Relaxed surfaces of RbBF4As4O6 (F-43m)

Miller indices refer to the conventional cell with roughly a = 10.2 Å. A slab's termination, or an adsorbate's site, needn't be the most stable one. Unless it was free, the lattice is the bulk crystal's, which may come from another functional.

A (331) slab (20 As, 5 B, 20 F, 30 O and 5 Rb atoms), relaxed in r2SCAN with the first 32 atoms held:
80
Lattice="7.3594 0 0 3.6797 16.0394 0 0 0 28.5901" pbc="T T F"
O 3.68 5.717 12.111
B 7.359 5.065 12.265
F 1.147 4.275 12.451
F 6.212 4.275 12.451
O 5.993 13.193 12.725
O 8.726 13.193 12.725
As 7.359 12.045 12.763
Rb 3.68 2.533 12.861
O 2.313 7.911 12.998
O 5.046 7.911 12.998
F 7.359 6.118 13.195
F 3.68 11.501 13.349
As 3.68 6.866 13.477
O 7.359 15.388 13.612
As 5.766 14.604 13.797
As 8.953 14.604 13.797
O 7.359 11.626 14.499
B 3.68 10.974 14.652
F 2.532 10.185 14.838
F 4.827 10.185 14.838
O 1.366 3.063 15.113
O 5.993 3.063 15.113
As 7.359 1.914 15.151
Rb 7.359 8.442 15.249
O 5.993 13.82 15.385
O 8.726 13.82 15.385
F 3.68 12.027 15.583
F 3.68 1.371 15.737
As 7.359 12.776 15.865
O 7.359 5.258 16
As 1.593 4.473 16.185
As 5.766 4.473 16.185
O 6.561 1.08 7.933
As 3.722 15.59 8.305
O 1.718 0.168 8.366
F 7.826 14.122 8.366
As 6.75 2.659 8.76
O 1.169 2.789 8.795
As 2.344 1.531 9.295
F 5.907 13.398 9.439
B 7.255 13.808 9.579
O 10.78 15.479 10.097
F 7.974 12.707 10.152
O 2.329 7.282 10.309
O 5.02 7.291 10.309
O 6.431 2.075 10.438
As 3.677 6.111 10.36
F 7.319 14.897 10.458
Rb 3.522 12.518 10.705
O 1.652 1.21 10.949
F 7.356 5.573 10.972
O 3.669 9.475 11.18
As 7.304 0.774 11.269
As 2.071 8.663 11.383
As 5.273 8.673 11.383
O 7.372 1.512 16.892
B 3.678 0.817 17.03
Rb 3.665 14.527 17.083
F 2.541 0.008 17.208
F 4.833 0.036 17.22
As 4.087 7.756 17.492
O 2.501 8.563 17.649
O 5.21 9.139 17.647
O 1.36 3.712 17.789
O 5.977 3.675 17.759
F 3.66 1.844 17.994
As 7.356 2.658 18.282
F 7.445 6.375 18.839
O 3.401 10.847 18.848
As 5.139 10.415 18.909
As 9.382 9.69 18.967
O 4.228 7.061 19.137
Rb 3.776 4.165 19.66
B 7.475 5.88 20.145
F 6.729 4.666 20.215
O 5.167 9.375 20.349
O 2.531 8.78 20.396
F 1.454 5.585 20.501
As 4.107 7.974 20.697
F 6.913 6.794 21.026

A (110) slab (12 As, 3 B, 12 F, 18 O and 3 Rb atoms), relaxed in r2SCAN with the first 16 atoms held:
48
Lattice="7.3594 0 0 0 10.4077 0 0 0 26.4463" pbc="T T F"
As 3.68 4.077 11.63
O 2.313 5.204 11.857
O 5.046 5.204 11.857
F 0 3.413 12.076
Rb 3.68 0 13.223
F 1.147 1.791 13.223
F 6.212 1.791 13.223
B 0 2.602 13.223
O 3.68 3.272 13.223
As 2.086 6.331 13.223
As 5.273 6.331 13.223
O 3.68 7.136 13.223
F 0 3.413 14.37
O 2.313 5.204 14.59
O 5.046 5.204 14.59
As 3.68 4.077 14.817
F 3.68 7.344 7.78
As 0 8.756 8.007
O 1.351 9.921 8.164
O 6.009 9.921 8.164
F 2.533 5.735 8.95
F 4.826 5.735 8.95
B 3.68 6.578 8.924
As 1.598 0.734 9.422
As 5.761 0.734 9.422
O 0 1.557 9.382
O 0 8.079 9.686
Rb 0 4.985 9.781
F 3.68 7.384 10.07
O 1.38 10.121 10.892
O 5.979 10.121 10.892
As 0 9.022 11.2
As 0 9.022 15.246
O 1.38 10.121 15.554
O 5.979 10.121 15.554
F 3.68 7.384 16.376
Rb 0 4.985 16.665
O 0 8.079 16.76
As 1.598 0.734 17.025
As 5.761 0.734 17.025
O 0 1.557 17.064
F 2.533 5.735 17.497
F 4.826 5.735 17.497
B 3.68 6.578 17.522
O 1.351 9.921 18.283
O 6.009 9.921 18.283
As 0 8.756 18.44
F 3.68 7.344 18.667

A (311) slab (16 As, 4 B, 16 F, 24 O and 4 Rb atoms), relaxed in r2SCAN with the first 24 atoms held:
64
Lattice="7.3594 0 0 -3.6797 12.2041 0 0 0 29.0695" pbc="T T F"
B 0 11.095 12.311
O -1.366 5.421 12.513
O 1.366 5.421 12.513
F -1.147 10.749 13.045
F 1.147 10.749 13.045
As 0 4.735 13.435
O -1.366 7.893 13.678
O 1.366 7.893 13.678
F 3.68 4.855 14.226
O 3.68 1.933 14.486
Rb 3.68 9.985 14.665
O 0 5.833 14.843
As 0 7.618 14.794
As 2.086 1.59 15.214
As 5.273 1.59 15.214
F 3.68 6.931 15.204
B 3.68 5.547 15.449
O -1.366 12.078 15.651
O 1.366 12.078 15.651
F 2.532 5.201 16.183
F 4.827 5.201 16.183
As 0 11.392 16.573
O 2.313 2.345 16.816
O 5.046 2.345 16.816
F 0 6.379 7.36
O 0 1.184 7.966
F 0 4.326 8.434
B 0 5.693 8.588
As 1.595 0.871 8.686
As 5.764 0.871 8.686
Rb 0 8.828 8.833
O -2.308 11.321 9.062
O 2.308 11.321 9.062
F -1.153 6.117 9.303
F 1.153 6.117 9.303
As 3.68 10.62 9.985
O 1.368 1.581 10.317
O 5.992 1.581 10.317
F 0 10.404 11.078
As 0 1.257 11.431
O 0 7.527 11.397
O 3.68 11.681 11.41
Rb 3.68 3.267 11.933
F 3.68 0.272 12.036
As -1.602 7.148 12.078
As 1.602 7.148 12.078
F 0 0.766 16.766
Rb 0 4.233 17.446
O 3.68 9.305 17.815
O 3.68 0.284 17.956
As 3.68 2.044 17.953
B 0 0.503 18.183
As -2.084 8.907 18.533
As 2.084 8.907 18.533
F -2.545 11.984 18.51
F 2.545 11.984 18.51
O 2.283 7.116 18.593
O 5.076 7.116 18.593
F 0 1.755 18.831
As 3.68 6.243 19.301
O -2.322 9.271 20.252
O 2.322 9.271 20.252
O 3.68 6.992 20.928
As 3.68 8.749 21.291

A (211) slab (20 As, 5 B, 20 F, 30 O and 5 Rb atoms), relaxed in r2SCAN with the first 36 atoms held:
80
Lattice="7.3594 0 0 0 18.0267 0 0 0 27.8156" pbc="T T F"
Rb 3.68 3.004 11.652
As 3.68 10.066 11.652
B 3.68 16.524 11.652
F 3.68 17.93 11.652
O 0 7.125 12.199
F 2.532 16.056 12.315
F 4.827 16.056 12.315
O 2.313 13.133 12.441
O 5.046 13.133 12.441
F 0 10.047 12.452
As 1.593 6.659 12.857
As 5.766 6.659 12.857
O 1.366 4.893 12.988
O 5.993 4.893 12.988
O 3.68 10.902 13.23
As 3.68 12.668 13.492
As 0 4.057 13.777
B 0 10.516 13.777
F 0 11.921 13.777
Rb 0 15.022 13.777
O 3.68 1.116 14.323
F 1.147 10.047 14.439
F 6.212 10.047 14.439
F 3.68 4.038 14.576
O 1.366 7.125 14.566
O 5.993 7.125 14.566
As 2.086 0.651 14.981
As 5.273 0.651 14.981
O 2.313 16.911 15.112
O 5.046 16.911 15.112
O 0 4.893 15.354
As 0 6.659 15.617
B 3.68 4.507 15.901
F 3.68 5.912 15.901
Rb 3.68 9.013 15.901
As 3.68 16.075 15.901
O 0 1.752 7.732
F 0 6.777 8.098
As 1.592 1.305 8.384
As 5.767 1.305 8.384
O 1.361 17.572 8.518
O 5.999 17.572 8.518
F 0 4.55 8.729
B 0 5.852 9.157
As 0 16.717 9.297
F 1.156 6.12 9.944
F 6.203 6.12 9.944
Rb 0 8.903 9.937
O 1.373 1.772 10.124
O 5.987 1.772 10.124
O 3.68 13.089 10.05
F 3.68 16.052 10.344
As 2.089 12.689 10.727
As 5.271 12.689 10.727
O 2.318 10.893 10.828
O 5.041 10.893 10.828
O 0 17.547 10.893
As 0 1.269 11.162
F 0 17.499 16.35
F 2.532 4.05 16.574
F 4.827 4.05 16.574
O 2.32 1.128 16.693
O 5.039 1.128 16.693
O 0 13.44 16.713
O 1.406 11.192 17.298
O 5.953 11.192 17.298
As 1.597 12.999 17.376
As 5.762 12.999 17.376
Rb 0 2.62 17.471
O 3.68 16.929 17.465
B 0 16.797 17.6
F 1.133 15.991 17.675
F 6.226 15.991 17.675
As 3.68 0.633 17.759
As 0 10.276 17.923
F 0 17.774 18.607
O 1.362 13.195 19.126
O 5.997 13.195 19.126
O 0 10.873 19.608
As 0 12.601 20.113
